Relaxed structures: Fd-3m YNi2(110) on Pm-3m LaSn3(100)

2 cells of YNi2(110) on 3 of LaSn3(100), with [1-10] along [010]; the film is strained by +1.0% and −4.8% in the plane and +1.6% along its normal. The learned potential PET-MAD placed the film on the substrate, for up to three pairs of terminations. DFT then relaxed up to 6 Å on each side of the interface, with the rest of the substrate held and the rest of the film rigid, and the same atoms of each slab alone.

The interface (9 La, 40 Ni, 27 Sn and 20 Y atoms), relaxed in r2SCAN+rVV10:
96
Lattice="4.7812 0 0 0 14.3435 0 0 0 38.4" pbc="T T F"
La 4.77 0.001 6.842
Sn 2.377 2.389 6.84
La 4.77 4.783 6.842
Sn 2.377 7.17 6.84
La 4.77 9.564 6.842
Sn 2.377 11.951 6.84
Sn 2.391 0.004 9.097
Sn 0.001 2.393 9.1
Sn 2.391 4.785 9.097
Sn 0.001 7.174 9.1
Sn 2.391 9.566 9.097
Sn 0.001 11.956 9.1
La 0 0 11.436
Sn 2.391 2.391 11.436
La 0 4.781 11.436
Sn 2.391 7.172 11.436
La 0 9.562 11.436
Sn 2.391 11.953 11.436
Sn 2.391 0 13.827
Sn 0 2.391 13.827
Sn 2.391 4.781 13.827
Sn 0 7.172 13.827
Sn 2.391 9.562 13.827
Sn 0 11.953 13.827
Sn 2.418 2.386 16.062
Sn 2.363 7.175 16.062
La 4.697 9.567 16.163
Sn 2.39 11.951 16.165
La 0.082 14.335 16.16
La 0.001 4.781 16.258
Sn 0 11.948 18.536
Sn 2.393 4.769 18.567
Sn 3.084 0.377 18.842
Sn 0.716 2.124 18.769
Sn 4.07 7.417 18.769
Sn 1.702 9.162 18.839
Ni 3.768 10.082 20.041
Ni 1.022 13.802 20.047
Ni 3.445 2.915 20.091
Ni 1.342 6.625 20.089
Ni 2.293 1.166 21.346
Y 1.142 3.799 21.279
Y 3.645 5.742 21.28
Ni 2.496 8.374 21.343
Y 1.258 10.982 21.274
Y 3.531 12.903 21.282
Ni 4.685 1.192 21.37
Ni 0.104 8.349 21.368
Ni 3.518 2.993 22.615
Ni 1.271 6.549 22.614
Ni 3.664 10.167 22.594
Ni 1.125 13.717 22.598
Y 3.535 0.263 23.846
Y 1.254 9.282 23.843
Ni 2.394 11.942 23.85
Y 1.147 2.106 23.854
Ni 0.004 4.771 23.852
Ni 2.394 4.771 23.873
Y 3.642 7.437 23.854
Ni 0.004 11.942 23.863
Ni 3.576 2.982 25.132
Ni 1.213 6.559 25.131
Ni 3.606 10.154 25.122
Ni 1.183 13.729 25.123
Ni 0.007 1.187 26.4
Ni 2.394 1.181 26.398
Y 1.2 3.848 26.399
Y 3.591 5.696 26.399
Ni 0.007 8.359 26.4
Ni 2.394 8.353 26.398
Y 1.2 11.019 26.399
Y 3.591 12.868 26.399
Ni 3.591 2.997 27.655
Ni 1.201 6.543 27.657
Ni 3.591 10.168 27.655
Ni 1.201 13.714 27.657
Y 3.592 0.224 28.885
Y 1.201 2.146 28.885
Y 3.592 7.396 28.885
Y 1.201 9.317 28.885
Ni 0.002 4.77 29.006
Ni 2.394 4.772 29.008
Ni 0.002 11.941 29.006
Ni 2.394 11.944 29.008
Ni 3.59 3.094 30.266
Ni 1.199 6.447 30.265
Ni 3.59 10.265 30.266
Ni 1.199 13.619 30.265
Ni 0.001 1.187 31.17
Ni 2.392 1.181 31.168
Ni 0.001 8.359 31.17
Ni 2.392 8.353 31.168
Y 1.205 3.6 31.644
Y 1.205 10.772 31.644
Y 3.596 5.947 31.651
Y 3.596 13.119 31.651

The strained slab of Fd-3m YNi2(110) alone (40 Ni and 20 Y atoms), relaxed in r2SCAN+rVV10:
60
Lattice="4.7812 0 0 0 14.3435 0 0 0 25.6" pbc="T T F"
Ni 3.591 2.902 7.093
Ni 1.2 6.631 7.095
Ni 3.591 10.074 7.093
Ni 1.2 13.803 7.095
Y 1.2 3.723 7.841
Y 1.2 10.895 7.842
Y 3.591 5.807 7.852
Y 3.591 12.979 7.852
Ni 0.005 1.181 8.305
Ni 2.396 1.181 8.305
Ni 0.005 8.353 8.305
Ni 2.396 8.353 8.305
Ni 3.591 3.024 9.418
Ni 1.2 6.512 9.419
Ni 3.591 10.196 9.418
Ni 1.2 13.684 9.419
Ni 0.005 4.769 10.638
Ni 2.396 4.769 10.638
Ni 0.005 11.94 10.638
Ni 2.396 11.94 10.638
Y 3.591 0.214 10.663
Y 1.2 2.154 10.661
Y 3.591 7.385 10.663
Y 1.2 9.326 10.661
Ni 3.59 2.985 11.938
Ni 1.2 6.552 11.938
Ni 3.59 10.156 11.938
Ni 1.2 13.723 11.938
Ni 0.007 1.185 13.212
Ni 2.394 1.179 13.21
Y 1.2 3.845 13.211
Y 3.591 5.694 13.211
Ni 0.007 8.357 13.212
Ni 2.394 8.351 13.21
Y 1.2 11.017 13.211
Y 3.591 12.865 13.211
Ni 3.591 2.995 14.467
Ni 1.201 6.54 14.469
Ni 3.591 10.166 14.467
Ni 1.201 13.712 14.469
Y 3.592 0.222 15.697
Y 1.201 2.143 15.697
Y 3.592 7.394 15.697
Y 1.201 9.315 15.697
Ni 0.002 4.767 15.818
Ni 2.394 4.77 15.82
Ni 0.002 11.939 15.818
Ni 2.394 11.942 15.82
Ni 3.59 3.091 17.078
Ni 1.199 6.445 17.077
Ni 3.59 10.263 17.078
Ni 1.199 13.617 17.077
Ni 0.001 1.185 17.982
Ni 2.392 1.179 17.98
Ni 0.001 8.356 17.982
Ni 2.392 8.351 17.98
Y 1.205 3.598 18.456
Y 3.596 5.945 18.462
Y 1.205 10.77 18.456
Y 3.596 13.117 18.462

The interface (9 La, 40 Ni, 27 Sn and 20 Y atoms), relaxed in r2SCAN+rVV10:
96
Lattice="4.7812 0 0 0 14.3435 0 0 0 40.32" pbc="T T F"
La 4.77 0.001 7.394
Sn 2.377 2.389 7.393
La 4.77 4.783 7.394
Sn 2.377 7.17 7.393
La 4.77 9.564 7.394
Sn 2.377 11.951 7.393
Sn 2.391 0.004 9.649
Sn 2.391 4.785 9.649
Sn 2.391 9.566 9.649
Sn 0.001 2.393 9.652
Sn 0.001 7.174 9.652
Sn 0.001 11.956 9.652
La 0 0 11.989
Sn 2.391 2.391 11.989
La 0 4.781 11.989
Sn 2.391 7.172 11.989
La 0 9.562 11.989
Sn 2.391 11.953 11.989
Sn 2.391 0 14.379
Sn 0 2.391 14.379
Sn 2.391 4.781 14.379
Sn 0 7.172 14.379
Sn 2.391 9.562 14.379
Sn 0 11.953 14.379
Sn 2.358 2.39 16.659
La 4.751 4.767 16.736
Sn 2.42 7.175 16.666
La 0.006 9.58 16.721
Sn 2.356 11.953 16.694
La 4.749 14.327 16.684
Sn 2.352 0.077 19.001
Sn 0.361 7.075 19.032
Sn 4.6 2.394 19.113
Sn 2.497 9.742 19.074
Sn 3.34 4.769 20.173
Sn 3.983 11.939 20.167
Ni 1.406 1.523 20.838
Ni 1.072 8.693 20.791
Y 3.838 0.668 21.725
Y 3.449 7.883 21.662
Y 1.454 12.989 21.843
Y 1.085 5.827 21.892
Ni 2.453 10.41 21.901
Ni 0.043 3.23 21.951
Ni 2.421 3.234 22.106
Ni 0.085 10.405 22.112
Ni 1.313 1.407 23.243
Ni 3.602 5.077 23.177
Ni 1.198 8.575 23.215
Ni 3.693 12.25 23.172
Y 3.666 2.271 24.448
Ni 0.023 6.82 24.433
Ni 2.415 6.813 24.42
Y 3.623 9.438 24.43
Ni 0.099 13.981 24.426
Ni 2.484 13.988 24.437
Y 1.248 4.149 24.481
Y 1.264 11.327 24.469
Ni 1.266 1.418 25.742
Ni 3.633 5.027 25.711
Ni 1.243 8.593 25.732
Ni 3.657 12.194 25.712
Y 3.647 0.565 27.001
Ni 0.062 3.228 27.002
Ni 2.449 3.222 27
Y 1.255 5.889 27.001
Y 3.647 7.737 27.001
Ni 0.062 10.4 27.002
Ni 2.449 10.394 27
Y 1.255 13.06 27.001
Ni 1.256 1.421 28.236
Ni 1.256 8.593 28.236
Ni 3.645 5.023 28.262
Ni 3.645 12.194 28.262
Y 3.648 2.272 29.5
Y 1.257 4.194 29.538
Y 3.648 9.444 29.5
Y 1.257 11.366 29.538
Ni 0.058 6.802 29.568
Ni 2.448 6.803 29.57
Ni 0.058 13.973 29.568
Ni 2.448 13.974 29.57
Ni 1.254 1.37 30.719
Ni 1.254 8.541 30.719
Ni 3.645 5.133 30.875
Ni 3.645 12.304 30.875
Ni 0.047 3.218 31.836
Ni 2.459 3.216 31.831
Ni 0.047 10.389 31.836
Ni 2.459 10.388 31.831
Y 3.65 0.702 32.279
Y 3.65 7.874 32.279
Y 1.257 5.62 32.38
Y 1.257 12.791 32.38
Ni 1.26 1.442 33.021
Ni 1.26 8.613 33.021

The strained slab of Fd-3m YNi2(110) alone (40 Ni and 20 Y atoms), relaxed in r2SCAN+rVV10:
60
Lattice="4.7812 0 0 0 14.3435 0 0 0 25.6" pbc="T T F"
Ni 1.248 1.404 6.755
Ni 1.248 8.575 6.756
Y 1.248 5.587 7.278
Y 1.248 12.76 7.28
Y 3.638 0.665 7.623
Y 3.639 7.836 7.625
Ni 0.045 3.223 7.929
Ni 2.451 3.223 7.929
Ni 0.045 10.395 7.93
Ni 2.451 10.395 7.93
Ni 3.638 5.143 8.879
Ni 3.638 12.315 8.878
Ni 1.248 1.424 9.063
Ni 1.248 8.596 9.064
Y 1.248 4.266 10.21
Ni 0.051 6.841 10.218
Ni 2.445 6.841 10.218
Y 1.248 11.438 10.21
Ni 0.051 14.013 10.218
Ni 2.445 14.013 10.218
Y 3.639 2.329 10.318
Y 3.638 9.501 10.319
Ni 1.248 1.434 11.542
Ni 3.638 5.05 11.513
Ni 1.248 8.606 11.542
Ni 3.638 12.222 11.513
Y 3.639 0.579 12.806
Ni 0.055 3.242 12.807
Ni 2.442 3.236 12.805
Y 1.248 5.903 12.806
Y 3.639 7.751 12.806
Ni 0.055 10.414 12.807
Ni 2.442 10.408 12.805
Y 1.248 13.075 12.806
Ni 1.248 1.435 14.041
Ni 1.248 8.607 14.041
Ni 3.638 5.037 14.067
Ni 3.638 12.209 14.067
Y 3.64 2.287 15.305
Y 1.249 4.209 15.342
Y 3.64 9.458 15.305
Y 1.249 11.38 15.342
Ni 0.05 6.816 15.373
Ni 2.441 6.817 15.375
Ni 0.05 13.988 15.373
Ni 2.441 13.989 15.375
Ni 1.247 1.384 16.524
Ni 1.247 8.556 16.524
Ni 3.638 5.147 16.68
Ni 3.638 12.319 16.68
Ni 0.039 3.232 17.641
Ni 2.451 3.23 17.636
Ni 0.039 10.403 17.641
Ni 2.451 10.402 17.636
Y 3.643 0.717 18.084
Y 3.643 7.888 18.084
Y 1.25 5.634 18.185
Y 1.25 12.806 18.185
Ni 1.252 1.456 18.826
Ni 1.252 8.627 18.826

The interface (9 La, 40 Ni, 27 Sn and 20 Y atoms), relaxed in r2SCAN+rVV10:
96
Lattice="4.7812 0 0 0 14.3435 0 0 0 40.32" pbc="T T F"
La 4.77 0.001 7.446
Sn 2.377 2.389 7.445
La 4.77 4.783 7.446
Sn 2.377 7.17 7.445
La 4.77 9.564 7.446
Sn 2.377 11.951 7.445
Sn 2.391 0.004 9.702
Sn 0.001 2.393 9.704
Sn 2.391 4.785 9.702
Sn 0.001 7.174 9.704
Sn 2.391 9.566 9.702
Sn 0.001 11.956 9.704
La 0 0 12.041
Sn 2.391 2.391 12.041
La 0 4.781 12.041
Sn 2.391 7.172 12.041
La 0 9.562 12.041
Sn 2.391 11.953 12.041
Sn 2.391 0 14.431
Sn 0 2.391 14.431
Sn 2.391 4.781 14.431
Sn 0 7.172 14.431
Sn 2.391 9.562 14.431
Sn 0 11.953 14.431
Sn 2.391 2.364 16.382
Sn 2.392 11.977 16.642
Sn 2.395 7.229 16.748
La 0.006 9.536 16.745
La 0.007 4.867 16.947
La 0.001 14.306 16.903
Sn 2.402 10.065 18.942
Sn 2.419 3.077 19.059
Sn 2.412 5.957 19.54
Sn 2.41 13.213 19.475
Sn 0.021 7.74 20.163
Sn 0.023 0.523 20.273
Y 0.016 11.205 20.628
Y 0.026 3.942 20.893
Y 2.415 1.681 21.942
Ni 3.577 6.149 21.886
Ni 1.25 6.15 21.885
Y 2.411 8.922 21.934
Ni 1.264 13.264 21.914
Ni 3.561 13.266 21.915
Ni 2.414 4.238 23.01
Ni 0.024 0.659 23.124
Ni 0.022 7.85 23.128
Ni 2.414 11.388 23.06
Y 0.023 4.918 24.146
Y 0.023 12.025 24.083
Ni 1.217 2.403 24.35
Ni 3.611 2.402 24.35
Y 2.414 6.88 24.377
Ni 1.221 9.55 24.384
Ni 3.606 9.55 24.383
Y 2.414 14.023 24.404
Ni 0.024 0.614 25.603
Ni 2.414 4.212 25.602
Ni 0.023 7.77 25.614
Ni 2.414 11.377 25.618
Y 2.415 1.503 26.871
Y 0.025 3.351 26.87
Ni 1.222 6.014 26.872
Ni 3.609 6.008 26.869
Y 2.415 8.675 26.871
Y 0.025 10.523 26.87
Ni 1.222 13.186 26.872
Ni 3.609 13.18 26.869
Ni 0.024 0.637 28.118
Ni 2.415 4.213 28.119
Ni 0.024 7.809 28.118
Ni 2.415 11.385 28.119
Ni 1.217 2.426 29.416
Ni 3.609 2.427 29.417
Y 0.025 5.047 29.406
Y 2.416 6.978 29.406
Ni 1.217 9.598 29.416
Ni 3.609 9.599 29.417
Y 0.025 12.219 29.406
Y 2.416 14.15 29.406
Ni 0.024 0.709 30.625
Ni 2.414 4.144 30.624
Ni 0.024 7.88 30.625
Ni 2.414 11.316 30.624
Ni 1.218 6.012 31.729
Ni 3.609 6.012 31.726
Ni 1.218 13.183 31.729
Ni 3.609 13.184 31.726
Y 2.416 1.361 32.278
Y 0.029 3.489 32.276
Y 2.416 8.533 32.278
Y 0.029 10.661 32.276
Ni 0.026 0.515 32.941
Ni 2.418 4.338 32.942
Ni 0.026 7.687 32.941
Ni 2.418 11.51 32.942

The strained slab of Fd-3m YNi2(110) alone (40 Ni and 20 Y atoms), relaxed in r2SCAN+rVV10:
60
Lattice="4.7812 0 0 0 14.3435 0 0 0 25.6" pbc="T T F"
Y 2.416 1.267 7.141
Y 0.025 3.616 7.115
Y 2.416 8.434 7.135
Y 0.025 10.784 7.117
Ni 1.219 6.017 7.603
Ni 3.609 6.016 7.603
Ni 1.219 13.188 7.604
Ni 3.609 13.188 7.604
Ni 0.024 0.734 8.517
Ni 2.415 4.122 8.511
Ni 0.024 7.906 8.515
Ni 2.414 11.294 8.511
Ni 1.219 2.428 9.759
Ni 3.61 2.428 9.759
Ni 1.219 9.6 9.759
Ni 3.61 9.6 9.759
Y 0.024 5.048 9.889
Y 2.415 6.976 9.893
Y 0.024 12.22 9.889
Y 2.415 14.146 9.894
Ni 0.024 0.668 11.109
Ni 2.415 4.188 11.108
Ni 0.024 7.84 11.109
Ni 2.414 11.359 11.108
Y 2.415 1.505 12.395
Y 0.025 3.354 12.395
Ni 1.222 6.016 12.396
Ni 3.609 6.011 12.394
Y 2.415 8.677 12.395
Y 0.025 10.525 12.395
Ni 1.222 13.188 12.396
Ni 3.609 13.182 12.394
Ni 0.024 0.639 13.642
Ni 2.415 4.216 13.643
Ni 0.024 7.811 13.642
Ni 2.415 11.387 13.643
Ni 1.217 2.428 14.94
Ni 3.609 2.429 14.941
Y 0.025 5.049 14.93
Y 2.417 6.98 14.931
Ni 1.217 9.6 14.94
Ni 3.609 9.601 14.941
Y 0.025 12.221 14.93
Y 2.417 14.152 14.931
Ni 0.024 0.711 16.149
Ni 2.414 4.146 16.148
Ni 0.024 7.882 16.149
Ni 2.414 11.318 16.148
Ni 1.219 6.014 17.253
Ni 3.609 6.014 17.251
Ni 1.219 13.186 17.253
Ni 3.609 13.186 17.251
Y 2.416 1.363 17.802
Y 0.029 3.492 17.8
Y 2.416 8.535 17.802
Y 0.029 10.663 17.8
Ni 0.026 0.518 18.466
Ni 2.418 4.34 18.466
Ni 0.026 7.689 18.466
Ni 2.418 11.512 18.466
